Relaxed surfaces of SrPdO3 (Pbca)

Miller indices refer to the conventional cell with roughly a = 5.4 Å, b = 10.6 Å, c = 9.4 Å. A slab's termination, or an adsorbate's site, needn't be the most stable one. Unless it was free, the lattice is the bulk crystal's, which may come from another functional.

A (112) slab (96 O, 32 Pd and 32 Sr atoms), relaxed in r2SCAN with the first 80 atoms held:
160
Lattice="11.9858 0 0 -4.8205 13.4772 0 0 0 30.7199" pbc="T T F"
Pd 3.359 3.4 12.026
O 8.62 9.162 12.114
Sr 5.411 5.786 12.153
O 4.42 8.161 12.173
O 3.951 1.508 12.256
O 8.16 6.138 12.618
Sr 6.616 1.859 12.721
O 7.415 11.927 12.728
Pd -2.799 10.947 12.812
Pd 8.759 4.248 12.85
O -1.048 9.991 12.927
O 2.055 9.975 12.913
O 1.588 3.333 13.006
Sr 5.32 13.354 12.969
O 9.366 2.329 13.065
Sr 6.525 9.427 13.537
O 0.85 12.74 13.527
O -2.253 12.754 13.543
O 0.383 6.096 13.623
Pd 2.601 11.785 13.645
Pd 2.154 5.117 13.706
O 4.372 10.806 13.728
O 7.008 4.148 13.808
O 3.905 4.162 13.824
Sr -1.77 7.475 13.815
O 7.987 0.092 14.345
O 0.21 1.096 14.286
Sr -0.565 3.548 14.382
O 2.7 6.927 14.438
O 5.803 6.911 14.424
Pd 7.554 5.956 14.539
Pd -4.004 12.655 14.501
Sr 2.959 1.566 14.63
O 9.326 4.975 14.624
O -3.405 10.764 14.733
O 5.625 1.917 15.095
O 8.121 7.74 15.237
O 0.335 8.741 15.178
Sr -0.656 11.116 15.198
Pd 6.217 0.025 15.325
Pd 0.949 6.825 15.395
Sr 3.001 9.211 15.522
O 2.009 11.586 15.541
O 6.21 12.587 15.483
O 1.541 4.933 15.625
O 5.75 9.563 15.987
O 9.825 1.875 16.096
Sr 4.206 5.284 16.089
Pd 11.597 0.894 16.18
Pd 6.349 7.673 16.219
Sr 7.73 3.302 16.338
O -3.458 13.416 16.296
O -0.355 13.4 16.282
O 6.955 5.754 16.434
O -0.822 6.758 16.375
O 0.157 2.702 16.912
O 3.26 2.688 16.896
Sr 4.115 12.852 16.905
Pd 5.011 1.733 17.014
O -2.027 9.521 16.992
O 6.782 0.754 17.097
Pd -0.256 8.542 17.075
O 1.495 7.587 17.193
O 4.598 7.573 17.176
Sr 7.805 10.9 17.183
O 5.577 3.517 17.713
O 9.786 4.521 17.655
Sr 9.011 6.973 17.751
O 3.393 10.336 17.793
O 0.29 10.352 17.807
Pd 10.392 2.602 17.869
Pd 5.144 9.381 17.908
Sr 0.549 4.991 17.999
O 6.916 8.4 17.992
O 10.991 0.712 18.102
O 3.214 5.342 18.463
O -2.075 12.166 18.547
Sr 1.754 1.064 18.567
O 5.711 11.165 18.606
Pd 3.806 3.45 18.694
O 7.658 0.142 7.911
O 5.368 1.922 8.473
Pd 1.084 13.451 8.729
Sr 7.873 2.272 8.869
O -1.228 5.674 8.963
O 1.401 11.61 9.02
O 10.529 2.614 9.228
Sr 3.714 11.823 9.321
Pd 11.148 0.696 9.45
O -2.338 8.446 9.443
O 7.379 12.628 9.389
Pd -0.481 7.34 9.5
O 1.202 6.524 9.714
O -0.738 13.438 9.694
Sr 7.819 10.241 9.849
O 6.393 7.035 10.104
Sr 0.576 4.245 10.238
Pd 5.033 8.333 10.182
O 0.145 9.179 10.249
O 3.306 9.353 10.157
Pd 4.61 1.769 10.292
O 2.779 2.633 10.274
Sr 8.759 6.191 10.254
O 9.384 0.723 10.392
O 6.387 0.794 10.43
O 5.561 10.214 10.859
O -2.166 11.144 10.924
O 8.237 3.518 11.021
Sr 1.998 0.224 11.078
Pd -1.6 9.191 11.127
O -0.267 1.477 11.21
Pd 9.985 2.521 11.154
O 5.152 3.523 11.152
Sr 0.454 11.534 11.236
O -1.09 7.293 11.347
Sr 1.788 7.708 11.749
O 3.219 11.971 11.729
O 2.77 5.323 11.817
O -1.428 4.276 11.896
Pd 3.819 10.074 11.941
O 8.593 2.574 18.824
Pd -1.475 10.253 18.779
O 4.395 1.527 18.903
O -0.874 8.356 18.991
Sr 0.556 12.62 18.97
O 3.435 13.034 19.373
O 7.432 5.373 19.509
Sr 1.89 8.793 19.484
O 2.013 3.327 19.567
Pd 9.166 4.329 19.566
Sr 5.167 6.626 19.642
Pd 3.945 11.137 19.593
O -1.072 3.332 19.699
O 4.51 9.183 19.796
O -3.216 10.114 19.861
O 0.778 6.056 20.29
O 9.767 6.127 20.328
O 4.386 4.217 20.446
Pd 2.556 5.081 20.428
Sr 10.392 0.659 20.466
Sr 6.589 2.605 20.482
O 2.2 11.148 20.47
Pd -2.688 11.994 20.538
O -0.962 10.974 20.563
O -4.048 13.292 20.616
Sr 6.511 10.087 20.871
O 5.964 0.326 21.006
O 3.082 6.889 21.026
Pd 2.826 12.987 21.22
Pd 8.003 6.154 21.27
O 6.952 7.7 21.331
O 4.683 11.881 21.277
Sr -1.369 8.504 21.399
O 8.622 4.236 21.492
O 0.943 8.717 21.7
O 8.393 1.176 21.757
Sr -0.708 4.578 21.85
Pd 1.261 6.876 21.991
O 1.797 4.928 22.247
O -0.492 6.708 22.809

A (120) slab (72 O, 24 Pd and 24 Sr atoms), relaxed in r2SCAN:
120
Lattice="9.4507 0 0 0 15.1765 0 0 0 26.7493" pbc="T T F"
O 3.836 3.558 6.745
Sr 5.865 2.775 7.95
Pd 2.583 3.057 7.938
O 6.945 8.869 7.917
Pd 6.94 7.035 8.133
O 1.558 1.413 8.24
O 7.675 5.077 8.178
O 0.845 10.821 8.261
O 8.881 14.685 8.357
Sr 5.514 10.785 8.643
O 6.594 0.66 9.128
O 5.578 6.059 9.116
Pd 2.318 9.984 9.072
O 3.279 11.661 9.117
Pd 7.311 14.006 9.142
O 3.92 2.283 9.194
O 1.453 8.076 9.186
O 7.889 12.001 9.191
Sr 1.106 13.083 9.294
Sr 8.798 1.658 9.694
Sr 8.776 9.521 9.67
O 1.65 3.289 9.78
Sr 0.766 5.665 9.758
O 7.824 7.065 9.894
O 3.925 9.008 10.021
Pd 2.394 1.364 10.056
Pd 7.073 5.185 10.084
O 5.658 12.938 10.105
O 6.343 3.357 10.209
O 3.103 14.685 10.17
O 3.1 6.144 10.943
Pd 2.41 8.048 10.929
O 1.75 9.921 10.94
O 6.375 10.134 10.947
Pd 7.141 12.01 11.018
O 7.84 13.858 11.016
O 0.91 0.485 11.069
O 8.604 4.305 11.053
Sr 5.469 0.072 11.371
Sr 3.95 3.764 11.496
Sr 5.466 7.603 11.487
Sr 3.938 11.488 11.55
O 3.152 1.374 11.928
O 0.877 7.112 11.901
O 6.357 5.25 11.973
O 8.639 10.972 11.976
O 1.6 12.835 12.032
Pd 2.371 14.678 12.016
O 7.849 1.512 12.08
Pd 7.118 3.369 12.053
O 1.578 4.251 12.845
Pd 2.365 6.138 12.813
O 3.175 7.948 12.826
O 7.836 8.147 12.843
Pd 7.11 10.035 12.852
O 6.378 11.897 12.905
O 5.612 2.464 12.982
O 3.854 13.719 12.956
Sr 0.796 1.878 13.369
Sr 8.655 5.736 13.38
Sr 0.753 9.469 13.359
Sr 8.698 13.322 13.39
O 3.839 5.15 13.767
O 5.596 9.072 13.793
O 3.073 10.893 13.844
Pd 7.086 1.476 13.936
O 7.873 3.363 13.905
Pd 2.341 12.756 13.897
O 1.614 14.644 13.906
O 6.276 14.843 13.923
Pd 2.333 4.245 14.697
O 1.602 6.102 14.669
Pd 7.079 8.113 14.733
O 7.851 9.956 14.717
O 8.574 0.502 14.849
O 3.094 2.364 14.776
O 6.299 6.241 14.821
O 0.812 11.819 14.773
Sr 5.512 11.302 15.2
Sr 3.985 0.011 15.262
Sr 5.5 3.85 15.253
Sr 3.982 7.542 15.378
O 0.846 3.309 15.696
O 8.541 7.129 15.68
O 1.611 8.933 15.733
Pd 2.31 10.781 15.731
O 6.351 1.47 15.806
O 3.075 12.657 15.802
O 7.701 12.87 15.809
Pd 7.041 14.743 15.82
O 3.107 4.257 16.54
O 6.348 8.106 16.579
O 3.793 9.852 16.644
Pd 2.378 2.43 16.665
Pd 7.056 6.25 16.693
O 5.525 13.783 16.728
O 1.626 0.549 16.855
Sr 8.685 1.949 16.991
O 7.8 4.325 16.969
Sr 0.653 5.957 17.056
Sr 0.674 13.27 17.079
Sr 8.345 9.707 17.455
O 3.873 1.555 17.634
O 5.531 5.331 17.555
O 2.857 6.954 17.621
Pd 2.14 8.785 17.608
O 1.562 10.789 17.558
O 6.171 11.13 17.632
O 7.998 14.715 17.564
Pd 7.132 12.807 17.677
Sr 3.936 12.005 18.106
O 0.57 8.105 18.393
O 7.893 6.201 18.509
O 8.606 11.97 18.488
Pd 2.51 0.58 18.616
O 1.776 2.537 18.571
Pd 6.867 4.557 18.811
Sr 3.586 4.839 18.8
O 2.506 13.921 18.832
O 5.615 4.056 20.004
